Relaxed structures from a DFT study of O on N's site next to a vacancy of N in GaN (P63mc)

They can include metastable forms and reference structures, such as a clean host or a free molecule. Learned potentials proposed many of the starting structures, and made any amorphous part.

A periodic cell (Ga150N148O, charge +2), relaxed in HSE06:
299
Lattice="15.9242 0 0 -7.9621 13.7908 0 0 0 15.534" pbc="T T T"
Ga 0.003 1.839 0.01
Ga 3.188 1.84 0.001
Ga 12.738 1.838 0.009
Ga -1.593 4.598 0.005
Ga 1.595 4.599 0.002
Ga 4.779 4.597 -0.002
Ga 7.961 4.597 -0.001
Ga 11.146 4.597 0.002
Ga -3.185 7.357 0.002
Ga 0.002 7.357 0
Ga 3.186 7.354 -0.001
Ga 6.369 7.353 -0.001
Ga 9.553 7.354 0
Ga -4.777 10.113 0.001
Ga -1.592 10.114 -0.001
Ga 1.592 10.113 -0.001
Ga 4.777 10.109 0.002
Ga 7.962 10.109 0.003
Ga -6.367 12.87 0.005
Ga -3.184 12.872 -0.001
Ga 3.183 12.871 0
Ga 6.37 12.867 0.009
N -0.001 1.839 1.961
N 3.184 1.839 1.953
N 6.369 1.839 1.95
N 9.556 1.839 1.951
N 12.74 1.84 1.962
N -1.594 4.596 1.957
N 1.591 4.596 1.953
N 4.777 4.597 1.951
N 7.963 4.596 1.951
N 11.148 4.596 1.954
N -3.186 7.355 1.953
N -0.001 7.355 1.952
N 3.184 7.355 1.951
N 6.37 7.355 1.951
N 9.554 7.355 1.952
N -4.778 10.114 1.952
N -1.593 10.114 1.95
N 1.592 10.114 1.951
N 4.777 10.114 1.954
N 7.961 10.114 1.954
N -6.371 12.872 1.956
N -3.186 12.872 1.951
N 0 12.872 1.95
N 3.186 12.873 1.953
N 6.369 12.872 1.961
Ga 1.596 0.919 2.588
Ga 4.778 0.919 2.586
Ga 7.96 0.919 2.584
Ga 11.142 0.918 2.586
Ga 14.332 0.918 2.589
Ga 0.002 3.681 2.588
Ga 3.187 3.678 2.586
Ga 6.369 3.677 2.585
Ga 9.552 3.678 2.585
Ga 12.738 3.681 2.589
Ga -1.592 6.44 2.586
Ga 1.593 6.438 2.586
Ga 4.777 6.435 2.585
Ga 7.961 6.436 2.586
Ga 11.146 6.439 2.586
Ga -3.185 9.197 2.585
Ga -0.001 9.196 2.585
Ga 3.183 9.193 2.586
Ga 6.369 9.192 2.587
Ga 9.555 9.194 2.587
Ga 4.774 11.949 2.587
Ga 7.964 11.949 2.589
Ga -4.775 11.952 2.586
Ga -1.593 11.952 2.585
Ga 1.589 11.951 2.584
N 1.591 0.92 4.547
N 4.776 0.92 4.541
N 7.961 0.92 4.539
N 11.145 0.919 4.546
N -0.001 3.68 4.55
N 3.184 3.677 4.542
N 6.369 3.677 4.54
N 9.554 3.678 4.544
N -1.593 6.438 4.544
N 1.591 6.437 4.541
N 4.776 6.436 4.54
N 7.961 6.436 4.54
N 11.146 6.437 4.544
N -3.186 9.196 4.539
N -0.001 9.195 4.539
N 3.184 9.194 4.54
N 6.369 9.194 4.542
N 9.553 9.195 4.542
N -4.779 11.953 4.541
N -1.594 11.953 4.539
N 1.591 11.953 4.539
N 4.776 11.952 4.547
N 7.96 11.953 4.549
N 14.33 0.921 4.558
N 12.738 3.681 4.555
Ga 12.729 1.84 5.149
Ga 0.007 1.843 5.159
Ga 3.189 1.841 5.174
Ga 6.368 1.839 5.172
Ga 9.546 1.839 5.171
Ga -1.588 4.607 5.165
Ga 1.599 4.602 5.172
Ga 4.778 4.598 5.172
Ga 7.957 4.599 5.171
Ga 11.136 4.605 5.166
Ga -3.187 7.362 5.17
Ga 0.002 7.361 5.171
Ga 3.186 7.356 5.172
Ga 6.368 7.354 5.173
Ga 9.55 7.358 5.172
Ga -4.777 10.115 5.172
Ga -1.593 10.116 5.172
Ga 1.591 10.113 5.171
Ga 4.775 10.107 5.172
Ga 7.961 10.109 5.173
Ga -6.366 12.869 5.173
Ga -3.184 12.872 5.173
Ga -0.003 12.871 5.171
Ga 3.178 12.866 5.171
Ga 6.368 12.863 5.162
N -0.005 1.841 7.148
N 3.179 1.839 7.132
N 6.369 1.839 7.129
N 9.556 1.838 7.13
N -1.594 4.6 7.144
N 1.59 4.597 7.131
N 4.776 4.596 7.128
N 7.962 4.597 7.129
N 11.146 4.598 7.144
N -3.187 7.358 7.128
N -0.001 7.356 7.129
N 3.184 7.355 7.128
N 6.369 7.355 7.129
N 9.553 7.356 7.13
N -4.78 10.115 7.128
N -1.593 10.115 7.127
N 1.592 10.114 7.127
N 4.777 10.115 7.131
N 7.958 10.117 7.132
N -6.373 12.873 7.132
N -3.187 12.873 7.128
N -0.001 12.873 7.127
N 3.184 12.872 7.13
N 12.733 1.847 7.152
N 6.365 12.88 7.153
Ga 14.328 0.926 7.657
Ga 12.737 3.694 7.677
Ga 1.601 0.912 7.76
Ga 4.778 0.918 7.761
Ga 7.956 0.917 7.762
Ga 11.128 0.908 7.759
Ga 0.007 3.689 7.753
Ga 3.188 3.678 7.761
Ga 6.367 3.677 7.76
Ga 9.543 3.674 7.756
Ga 1.594 6.441 7.76
Ga 4.777 6.435 7.762
Ga 7.959 6.436 7.761
Ga -1.593 6.455 7.756
Ga 11.145 6.451 7.756
Ga -3.185 9.202 7.761
Ga -0.002 9.199 7.76
Ga 3.181 9.192 7.759
Ga 6.368 9.19 7.762
Ga 9.555 9.196 7.759
Ga 1.584 11.949 7.76
Ga 4.763 11.943 7.757
Ga 7.971 11.947 7.758
Ga -4.773 11.951 7.762
Ga -1.594 11.953 7.761
N 1.558 0.919 9.718
N 4.771 0.92 9.717
N 7.977 0.922 9.717
N 11.19 0.93 9.714
N -0.024 3.669 9.712
N 3.178 3.674 9.716
N 6.372 3.675 9.715
N 9.57 3.67 9.713
O 12.756 3.663 9.712
N -1.603 6.432 9.713
N 1.585 6.433 9.716
N 4.776 6.434 9.716
N 7.966 6.432 9.716
N 11.159 6.427 9.714
N -3.186 9.196 9.716
N -0.003 9.196 9.715
N 3.181 9.194 9.715
N 6.37 9.195 9.718
N 9.556 9.196 9.715
N -4.784 11.957 9.717
N -1.593 11.955 9.715
N 1.595 11.957 9.715
N 4.775 11.959 9.715
N 7.956 11.967 9.717
Ga 12.832 1.721 10.343
Ga 3.189 1.842 10.359
Ga 6.372 1.837 10.354
Ga 9.564 1.837 10.362
Ga 0.03 1.869 10.385
Ga -1.534 4.646 10.382
Ga 1.609 4.606 10.359
Ga 4.779 4.596 10.354
Ga 7.953 4.596 10.354
Ga 11.079 4.633 10.379
Ga 6.369 7.349 10.355
Ga -3.186 7.37 10.362
Ga 0.004 7.367 10.356
Ga 3.185 7.353 10.354
Ga 9.549 7.359 10.355
Ga -4.775 10.117 10.357
Ga -1.593 10.118 10.355
Ga 1.589 10.114 10.355
Ga 4.771 10.091 10.359
Ga 7.964 10.095 10.359
Ga 6.364 12.763 10.399
Ga -6.363 12.868 10.366
Ga -3.184 12.871 10.356
Ga -0.003 12.872 10.355
Ga 3.174 12.865 10.361
N -0.008 1.834 12.305
N 3.18 1.837 12.305
N 6.372 1.838 12.304
N 9.563 1.837 12.305
N 12.761 1.837 12.273
N -1.599 4.594 12.298
N 1.587 4.593 12.305
N 4.776 4.595 12.304
N 7.968 4.594 12.303
N 11.159 4.589 12.296
N -3.185 7.355 12.307
N -0.003 7.353 12.304
N 3.184 7.353 12.304
N 6.371 7.354 12.305
N 9.558 7.351 12.304
N -4.778 10.113 12.306
N -1.593 10.114 12.305
N 1.593 10.114 12.305
N 4.778 10.115 12.306
N 7.962 10.115 12.306
N -6.371 12.871 12.31
N -3.186 12.872 12.306
N 0.001 12.872 12.305
N 3.187 12.873 12.305
N 6.37 12.877 12.309
Ga 4.78 0.918 12.945
Ga 7.961 0.917 12.945
Ga 11.146 0.916 12.942
Ga 3.188 3.677 12.948
Ga 6.37 3.676 12.944
Ga 12.742 3.674 12.947
Ga 1.593 6.438 12.947
Ga 4.777 6.434 12.944
Ga 7.962 6.434 12.945
Ga -3.184 9.199 12.947
Ga -0.001 9.197 12.945
Ga 3.181 9.191 12.946
Ga 6.37 9.189 12.949
Ga 9.558 9.192 12.947
Ga -4.771 11.95 12.949
Ga 1.587 11.95 12.947
Ga -1.592 11.953 12.945
Ga 1.604 0.912 12.955
Ga 14.336 0.918 12.969
Ga 0.003 3.683 12.957
Ga 9.55 3.672 12.951
Ga -1.594 6.448 12.953
Ga 11.149 6.442 12.951
Ga 4.763 11.943 12.957
Ga 7.977 11.943 12.959
N 1.589 0.92 14.899
N 4.777 0.92 14.895
N 7.965 0.92 14.894
N 11.155 0.922 14.89
N 14.332 0.918 14.903
N -0.003 3.675 14.898
N 3.183 3.677 14.896
N 6.371 3.677 14.894
N 9.558 3.678 14.895
N 12.741 3.672 14.89
N -1.593 6.432 14.897
N 1.591 6.434 14.895
N 4.777 6.435 14.895
N 7.963 6.435 14.895
N 11.148 6.432 14.895
N -3.185 9.193 14.896
N 0 9.193 14.895
N 3.185 9.194 14.895
N 6.37 9.194 14.897
N 9.554 9.193 14.896
N -4.778 11.953 14.898
N -1.592 11.953 14.895
N 1.594 11.953 14.895
N 4.779 11.953 14.899
N 7.961 11.953 14.901
Ga 6.37 1.839 15.532
Ga 9.555 1.838 15.532
Ga -0.001 12.871 15.532

A periodic cell (Ga150N148O, charge +1, net moment 1 μB), relaxed in HSE06:
299
Lattice="15.9242 0 0 -7.9621 13.7908 0 0 0 15.534" pbc="T T T"
Ga -0.001 1.836 0
Ga -1.583 4.604 0.002
Ga 1.582 4.604 0.002
Ga 4.773 4.602 0.002
Ga 7.961 4.601 0
Ga 11.15 4.602 0.002
Ga -3.169 7.355 0.016
Ga 3.168 7.355 0.016
Ga 6.365 7.356 0
Ga 9.558 7.356 0
Ga -0.001 7.414 0.127
N 6.368 1.84 1.95
N 9.555 1.84 1.95
N -4.767 10.1 1.947
N -1.589 10.108 1.921
N 1.588 10.108 1.921
N 4.766 10.1 1.947
N 7.961 10.105 1.95
N -6.367 12.861 1.949
N -3.182 12.865 1.946
N -0.001 12.873 1.944
N 3.18 12.865 1.946
N 6.366 12.861 1.949
N -0.001 1.823 1.953
N 3.183 1.832 1.951
N 12.739 1.832 1.951
N -1.586 4.578 1.954
N 1.584 4.578 1.954
N 4.771 4.596 1.954
N 7.961 4.597 1.952
N 11.152 4.596 1.954
N -3.121 7.337 1.97
N 3.12 7.337 1.97
N 6.354 7.35 1.954
N 9.569 7.35 1.954
Ga -0.001 9.138 2.476
Ga 1.593 0.908 2.589
Ga 4.779 0.917 2.587
Ga 7.961 0.926 2.586
Ga 11.144 0.917 2.587
Ga 14.329 0.908 2.589
Ga -0.001 3.651 2.599
Ga 3.19 3.666 2.594
Ga 6.369 3.679 2.589
Ga 9.554 3.679 2.589
Ga 12.733 3.666 2.594
Ga -1.54 6.385 2.647
Ga 1.539 6.385 2.647
Ga 4.758 6.429 2.595
Ga 7.961 6.435 2.588
Ga 11.165 6.429 2.595
Ga -3.181 9.18 2.59
Ga 3.179 9.18 2.59
Ga 6.367 9.189 2.588
Ga 9.556 9.189 2.588
Ga -4.775 11.944 2.585
Ga 4.774 11.944 2.585
Ga 7.961 11.945 2.587
Ga -1.587 11.958 2.587
Ga 1.585 11.958 2.587
N 1.593 0.912 4.541
N 4.779 0.912 4.538
N 7.961 0.915 4.537
N 11.143 0.912 4.538
N 14.33 0.912 4.541
N -0.001 3.665 4.549
N 3.185 3.669 4.545
N 6.368 3.675 4.541
N 9.555 3.675 4.541
N 12.738 3.669 4.545
N 4.774 6.431 4.543
N 7.961 6.434 4.539
N 11.148 6.431 4.543
N -3.184 9.186 4.535
N -0.001 9.151 4.458
N 3.182 9.186 4.535
N 6.367 9.19 4.539
N 9.556 9.19 4.539
N -4.776 11.945 4.536
N -1.589 11.939 4.532
N 1.587 11.939 4.532
N 4.774 11.945 4.536
N 7.961 11.946 4.539
N -1.599 6.418 4.581
N 1.597 6.418 4.582
Ga -0.001 1.825 5.183
Ga 3.186 1.829 5.179
Ga 6.369 1.836 5.176
Ga 9.554 1.836 5.176
Ga 12.737 1.829 5.179
Ga -1.594 4.572 5.199
Ga 1.592 4.572 5.199
Ga 4.776 4.592 5.182
Ga 7.961 4.595 5.178
Ga 11.146 4.592 5.182
Ga -0.001 7.341 5.187
Ga -3.193 7.351 5.188
Ga 3.192 7.351 5.188
Ga 6.37 7.351 5.177
Ga 9.553 7.351 5.177
Ga -4.778 10.11 5.175
Ga -1.583 10.095 5.151
Ga 1.582 10.095 5.151
Ga 4.776 10.11 5.175
Ga 7.961 10.109 5.176
Ga -6.37 12.864 5.176
Ga -3.184 12.864 5.173
Ga -0.001 12.869 5.172
Ga 3.183 12.864 5.173
Ga 6.368 12.864 5.176
N -0.001 1.834 7.135
N 3.184 1.836 7.132
N 6.369 1.838 7.128
N 9.554 1.838 7.128
N 12.738 1.836 7.132
N -1.592 4.589 7.145
N 1.591 4.589 7.145
N 4.775 4.595 7.134
N 7.961 4.596 7.13
N 11.148 4.595 7.134
N -3.187 7.353 7.136
N -0.001 7.355 7.136
N 3.185 7.353 7.136
N 6.368 7.352 7.13
N 9.554 7.352 7.13
N -4.776 10.11 7.127
N -1.586 10.106 7.11
N 1.585 10.106 7.11
N 4.775 10.11 7.127
N 7.961 10.11 7.128
N -6.37 12.868 7.128
N -3.185 12.868 7.124
N -0.001 12.871 7.122
N 3.183 12.868 7.124
N 6.369 12.868 7.128
Ga 1.593 0.915 7.767
Ga 4.778 0.918 7.763
Ga 7.961 0.921 7.761
Ga 11.145 0.918 7.763
Ga 14.33 0.915 7.767
Ga -0.001 3.669 7.78
Ga 3.187 3.673 7.774
Ga 6.37 3.677 7.766
Ga 9.553 3.677 7.766
Ga 12.736 3.673 7.774
Ga -1.595 6.431 7.768
Ga 1.593 6.431 7.768
Ga 4.779 6.433 7.771
Ga 7.961 6.435 7.767
Ga 11.144 6.433 7.771
Ga -3.185 9.193 7.758
Ga -0.001 9.192 7.765
Ga 3.183 9.193 7.758
Ga 6.369 9.191 7.764
Ga 9.554 9.191 7.764
Ga -4.778 11.95 7.762
Ga -1.592 11.95 7.75
Ga 1.591 11.95 7.75
Ga 4.777 11.95 7.762
Ga 7.961 11.949 7.764
N 1.592 0.92 9.721
N 4.776 0.924 9.717
N 7.961 0.924 9.715
N 11.147 0.924 9.717
N 14.331 0.92 9.721
N -0.001 3.679 9.732
N 3.183 3.681 9.727
N 6.368 3.681 9.72
N 9.554 3.681 9.72
N 12.74 3.681 9.727
N -1.592 6.438 9.723
N 1.59 6.438 9.723
N 4.775 6.438 9.724
N 7.961 6.438 9.721
N 11.148 6.438 9.724
N -3.187 9.194 9.714
N -0.001 9.2 9.724
N 3.185 9.194 9.714
N 6.369 9.194 9.718
N 9.554 9.194 9.718
N -4.778 11.953 9.716
N -1.594 11.958 9.706
N 1.593 11.958 9.706
N 4.777 11.953 9.716
N 7.961 11.952 9.717
Ga -0.001 7.354 10.345
Ga -4.781 10.116 10.349
Ga -1.604 10.125 10.332
Ga 1.603 10.125 10.332
Ga 4.78 10.116 10.349
Ga -3.189 12.877 10.346
Ga -0.001 12.878 10.34
Ga 3.188 12.877 10.346
Ga -0.001 1.838 10.358
Ga 3.183 1.841 10.356
Ga 6.368 1.843 10.351
Ga 9.555 1.843 10.351
Ga 12.74 1.841 10.356
Ga -1.593 4.6 10.363
Ga 1.592 4.6 10.363
Ga 4.777 4.599 10.358
Ga 7.961 4.599 10.355
Ga 11.146 4.599 10.358
Ga -3.185 7.355 10.355
Ga 3.183 7.355 10.355
Ga 6.369 7.356 10.356
Ga 9.554 7.356 10.356
Ga 7.961 10.114 10.352
Ga -6.371 12.872 10.352
Ga 6.37 12.872 10.352
N -0.001 1.844 12.312
N 3.18 1.848 12.31
N 6.367 1.846 12.306
N 9.555 1.846 12.306
N 12.743 1.848 12.31
N -1.588 4.614 12.322
N 1.587 4.614 12.322
N 4.774 4.603 12.313
N 7.961 4.601 12.31
N 11.149 4.603 12.313
N -3.177 7.358 12.315
N -0.001 7.378 12.316
N 3.176 7.358 12.315
N 6.366 7.357 12.312
N 9.557 7.357 12.312
N -4.779 10.117 12.305
N -1.606 10.131 12.297
N 1.604 10.131 12.297
N 4.777 10.117 12.305
N 7.961 10.115 12.306
N -6.371 12.874 12.307
N -3.19 12.881 12.302
N -0.001 12.881 12.297
N 3.188 12.881 12.302
N 6.37 12.874 12.307
Ga -0.001 9.229 12.816
Ga 1.591 0.922 12.943
Ga 4.773 0.93 12.939
Ga 7.961 0.932 12.936
Ga 11.149 0.93 12.939
Ga 14.332 0.922 12.943
Ga -0.001 3.68 12.948
Ga 3.181 3.686 12.946
Ga 6.368 3.684 12.943
Ga 9.555 3.684 12.943
Ga 12.742 3.686 12.946
Ga 4.773 6.44 12.948
Ga 7.961 6.439 12.945
Ga 11.149 6.44 12.948
Ga -3.194 9.195 12.931
Ga 3.192 9.195 12.931
Ga 6.371 9.196 12.94
Ga 9.552 9.196 12.94
Ga -4.78 11.957 12.938
Ga -1.597 11.975 12.926
Ga 1.595 11.975 12.926
Ga 4.778 11.957 12.938
Ga 7.961 11.954 12.941
Ga -1.583 6.45 12.96
Ga 1.582 6.45 12.96
O -0.001 9.333 14.783
N 1.592 0.92 14.897
N 4.774 0.931 14.894
N 7.961 0.93 14.892
N 11.149 0.931 14.894
N 14.331 0.92 14.897
N -0.001 3.679 14.901
N 3.175 3.691 14.901
N 6.366 3.686 14.898
N 9.557 3.686 14.898
N 12.748 3.691 14.901
N 4.761 6.445 14.906
N 7.961 6.441 14.9
N 11.162 6.445 14.906
N -1.554 6.471 14.93
N 1.552 6.471 14.93
N -3.173 9.192 14.889
N 3.172 9.192 14.889
N 6.366 9.194 14.895
N 9.557 9.194 14.895
N -4.775 11.952 14.893
N -1.592 11.97 14.883
N 1.59 11.97 14.883
N 4.773 11.952 14.893
N 7.961 11.951 14.895
Ga 3.179 1.846 15.532
Ga 6.367 1.849 15.531
Ga 9.556 1.849 15.531
Ga 12.744 1.846 15.532
Ga -4.784 10.115 15.529
Ga 4.782 10.115 15.529
Ga 7.961 10.113 15.531
Ga -1.655 10.169 15.526
Ga 1.654 10.169 15.526
Ga -6.372 12.871 15.531
Ga -3.195 12.889 15.528
Ga -0.001 12.892 15.528
Ga 3.194 12.889 15.528
Ga 6.37 12.871 15.531

A periodic cell (Ga150N148O), relaxed in HSE06:
299
Lattice="15.9242 0 0 -7.9621 13.7908 0 0 0 15.534" pbc="T T T"
Ga -0.001 1.833 0.004
Ga 3.175 1.852 0.003
Ga 12.747 1.852 0.003
Ga -1.576 4.61 0.018
Ga 1.574 4.61 0.018
Ga 4.765 4.607 0.007
Ga 7.961 4.606 0.003
Ga 11.158 4.607 0.007
Ga -3.14 7.355 0.036
Ga 3.138 7.355 0.036
Ga 6.356 7.356 0.006
Ga 9.567 7.356 0.006
Ga 7.961 10.109 0
Ga -6.37 12.868 -0.001
Ga 6.369 12.868 -0.001
Ga -0.001 7.494 0.211
N -4.762 10.09 1.947
N 4.76 10.09 1.947
N -1.611 10.155 1.909
N 1.61 10.155 1.909
N -3.187 12.875 1.945
N -0.001 12.89 1.939
N 3.185 12.875 1.945
N -0.001 1.793 1.955
N 3.186 1.82 1.954
N 6.366 1.847 1.951
N 9.556 1.847 1.951
N 12.736 1.82 1.954
N -1.596 4.523 1.959
N 1.594 4.523 1.959
N 4.767 4.594 1.958
N 7.961 4.6 1.955
N 11.156 4.594 1.958
N -3.061 7.318 1.987
N 3.059 7.318 1.987
N 6.34 7.342 1.959
N 9.582 7.342 1.959
N 7.961 10.094 1.952
N -6.366 12.847 1.951
N 6.364 12.847 1.951
Ga -0.001 9.127 2.322
Ga 1.597 0.895 2.59
Ga 4.779 0.918 2.589
Ga 7.961 0.935 2.584
Ga 11.144 0.918 2.589
Ga 14.325 0.895 2.59
Ga -0.001 3.623 2.596
Ga 3.187 3.657 2.598
Ga 6.365 3.687 2.591
Ga 9.557 3.687 2.591
Ga 12.735 3.657 2.598
Ga 4.717 6.431 2.594
Ga 7.961 6.437 2.588
Ga 11.206 6.431 2.594
Ga -3.157 9.168 2.582
Ga 3.155 9.168 2.582
Ga 6.36 9.182 2.588
Ga 9.562 9.182 2.588
Ga -4.768 11.934 2.582
Ga 4.766 11.934 2.582
Ga 7.961 11.935 2.586
Ga -1.588 11.97 2.582
Ga 1.587 11.97 2.582
Ga -1.39 6.342 2.66
Ga 1.388 6.342 2.66
N -0.001 9.132 4.39
N 1.595 0.903 4.544
N 4.782 0.909 4.541
N 7.961 0.919 4.536
N 11.141 0.909 4.541
N 14.328 0.903 4.544
N 6.368 3.676 4.544
N 9.554 3.676 4.544
N 4.773 6.428 4.545
N 7.961 6.434 4.541
N 11.149 6.428 4.545
N -3.182 9.18 4.531
N 3.18 9.18 4.531
N 6.366 9.187 4.54
N 9.557 9.187 4.54
N -4.774 11.94 4.535
N -1.587 11.94 4.529
N 1.585 11.94 4.529
N 4.772 11.94 4.535
N 7.961 11.941 4.54
N -0.001 3.651 4.554
N 3.188 3.659 4.552
N 12.735 3.659 4.552
N -1.605 6.399 4.609
N 1.603 6.399 4.609
Ga -1.566 10.08 5.117
Ga 1.564 10.08 5.117
Ga -0.001 1.817 5.185
Ga 3.187 1.823 5.182
Ga 6.369 1.837 5.176
Ga 9.554 1.837 5.176
Ga 12.735 1.823 5.182
Ga -1.594 4.563 5.205
Ga 1.592 4.563 5.205
Ga 4.773 4.591 5.183
Ga 7.961 4.595 5.178
Ga 11.15 4.591 5.183
Ga -3.184 7.341 5.18
Ga -0.001 7.335 5.17
Ga 3.182 7.341 5.18
Ga 6.365 7.348 5.174
Ga 9.557 7.348 5.174
Ga -4.77 10.103 5.17
Ga 4.768 10.103 5.17
Ga 7.961 10.103 5.175
Ga -6.368 12.857 5.175
Ga -3.181 12.859 5.17
Ga -0.001 12.869 5.165
Ga 3.18 12.859 5.17
Ga 6.366 12.857 5.175
N -0.001 1.828 7.139
N 3.184 1.832 7.136
N 6.368 1.839 7.129
N 9.554 1.839 7.129
N 12.738 1.832 7.136
N 4.774 4.594 7.138
N 7.961 4.596 7.133
N 11.148 4.594 7.138
N -3.188 7.351 7.136
N -0.001 7.356 7.132
N 3.186 7.351 7.136
N 6.368 7.35 7.13
N 9.555 7.35 7.13
N -4.776 10.109 7.124
N -1.583 10.104 7.09
N 1.581 10.104 7.09
N 4.774 10.109 7.124
N 7.961 10.107 7.129
N -6.37 12.864 7.129
N -3.186 12.868 7.122
N -0.001 12.874 7.117
N 3.184 12.868 7.122
N 6.368 12.864 7.129
N -1.591 4.581 7.155
N 1.589 4.581 7.155
Ga -3.18 9.19 7.747
Ga 3.178 9.19 7.747
Ga -1.591 11.945 7.737
Ga 1.589 11.945 7.737
Ga 1.592 0.911 7.769
Ga 4.778 0.916 7.763
Ga 7.961 0.921 7.76
Ga 11.144 0.916 7.763
Ga 14.33 0.911 7.769
Ga -0.001 3.665 7.787
Ga 3.185 3.671 7.779
Ga 6.368 3.678 7.768
Ga 9.554 3.678 7.768
Ga 12.737 3.671 7.779
Ga -1.593 6.43 7.761
Ga 1.591 6.43 7.761
Ga 4.776 6.434 7.771
Ga 7.961 6.435 7.768
Ga 11.147 6.434 7.771
Ga -0.001 9.19 7.755
Ga 6.367 9.189 7.762
Ga 9.556 9.189 7.762
Ga -4.777 11.946 7.759
Ga 4.775 11.946 7.759
Ga 7.961 11.945 7.764
N 1.591 0.919 9.723
N 4.775 0.926 9.716
N 7.961 0.928 9.713
N 11.148 0.926 9.716
N 14.331 0.919 9.723
N -0.001 3.679 9.74
N 3.182 3.683 9.732
N 6.368 3.684 9.722
N 9.555 3.684 9.722
N 12.741 3.683 9.732
N -1.59 6.439 9.72
N 1.588 6.439 9.72
N 4.773 6.439 9.726
N 7.961 6.44 9.723
N 11.149 6.439 9.726
N -3.187 9.194 9.705
N -0.001 9.205 9.715
N 3.186 9.194 9.705
N 6.369 9.193 9.718
N 9.554 9.193 9.718
N -4.779 11.953 9.714
N -1.595 11.963 9.694
N 1.594 11.963 9.694
N 4.777 11.953 9.714
N 7.961 11.951 9.718
Ga -0.001 7.358 10.345
Ga -4.779 10.114 10.347
Ga -1.607 10.129 10.32
Ga 1.605 10.129 10.32
Ga 4.777 10.114 10.347
Ga -3.189 12.879 10.342
Ga -0.001 12.879 10.333
Ga 3.187 12.879 10.342
Ga -0.001 1.838 10.363
Ga 3.181 1.843 10.358
Ga 6.368 1.846 10.352
Ga 9.555 1.846 10.352
Ga 12.741 1.843 10.358
Ga -1.591 4.606 10.369
Ga 1.59 4.606 10.369
Ga 4.775 4.602 10.363
Ga 7.961 4.602 10.358
Ga 11.147 4.602 10.363
Ga -3.179 7.357 10.357
Ga 3.177 7.357 10.357
Ga 6.367 7.356 10.36
Ga 9.556 7.356 10.36
Ga 7.961 10.112 10.353
Ga -6.371 12.871 10.354
Ga 6.369 12.871 10.354
N -0.001 1.845 12.315
N 3.177 1.853 12.311
N 6.366 1.852 12.306
N 9.556 1.852 12.306
N 12.745 1.853 12.311
N -1.585 4.624 12.327
N 1.584 4.624 12.327
N 4.772 4.608 12.317
N 7.961 4.605 12.313
N 11.151 4.608 12.317
N -3.17 7.36 12.317
N -0.001 7.394 12.312
N 3.168 7.36 12.317
N 6.363 7.357 12.316
N 9.559 7.357 12.316
N -4.779 10.118 12.303
N -1.616 10.145 12.274
N 1.614 10.145 12.274
N 4.777 10.118 12.303
N 7.961 10.114 12.307
N -6.372 12.875 12.308
N -3.193 12.889 12.296
N -0.001 12.888 12.289
N 3.192 12.889 12.296
N 6.37 12.875 12.308
Ga -0.001 9.255 12.797
Ga 1.591 0.923 12.947
Ga 4.771 0.936 12.94
Ga 7.961 0.937 12.936
Ga 11.151 0.936 12.94
Ga 14.332 0.923 12.947
Ga 6.366 3.69 12.947
Ga 9.557 3.69 12.947
Ga -3.189 9.198 12.93
Ga 3.187 9.198 12.93
Ga 6.368 9.197 12.943
Ga 9.554 9.197 12.943
Ga -4.778 11.958 12.938
Ga -1.598 11.982 12.922
Ga 1.596 11.982 12.922
Ga 4.776 11.958 12.938
Ga 7.961 11.953 12.943
Ga -0.001 3.684 12.955
Ga 3.176 3.693 12.952
Ga 12.747 3.693 12.952
Ga 4.764 6.446 12.957
Ga 7.961 6.443 12.951
Ga 11.158 6.446 12.957
Ga -1.57 6.462 12.984
Ga 1.569 6.462 12.984
O -0.001 9.469 14.702
N 1.593 0.917 14.899
N 4.77 0.941 14.892
N 7.961 0.944 14.889
N 11.152 0.941 14.892
N 14.33 0.917 14.899
N -0.001 3.673 14.903
N 3.171 3.695 14.902
N 6.363 3.695 14.9
N 9.559 3.695 14.9
N 12.752 3.695 14.902
N 7.961 6.447 14.906
N -1.53 6.477 14.949
N 1.528 6.477 14.949
N 4.748 6.452 14.915
N 11.175 6.452 14.915
N -3.167 9.194 14.885
N 3.165 9.194 14.885
N 6.363 9.195 14.897
N 9.559 9.195 14.897
N 7.961 11.948 14.896
N -4.773 11.952 14.893
N -1.6 11.998 14.874
N 1.598 11.998 14.874
N 4.772 11.952 14.893
Ga 6.365 1.856 15.532
Ga 9.558 1.856 15.532
Ga -4.775 10.112 15.531
Ga 4.773 10.112 15.531
Ga -1.648 10.187 15.512
Ga 1.646 10.187 15.512
Ga -3.197 12.899 15.529
Ga -0.001 12.902 15.522
Ga 3.195 12.899 15.529
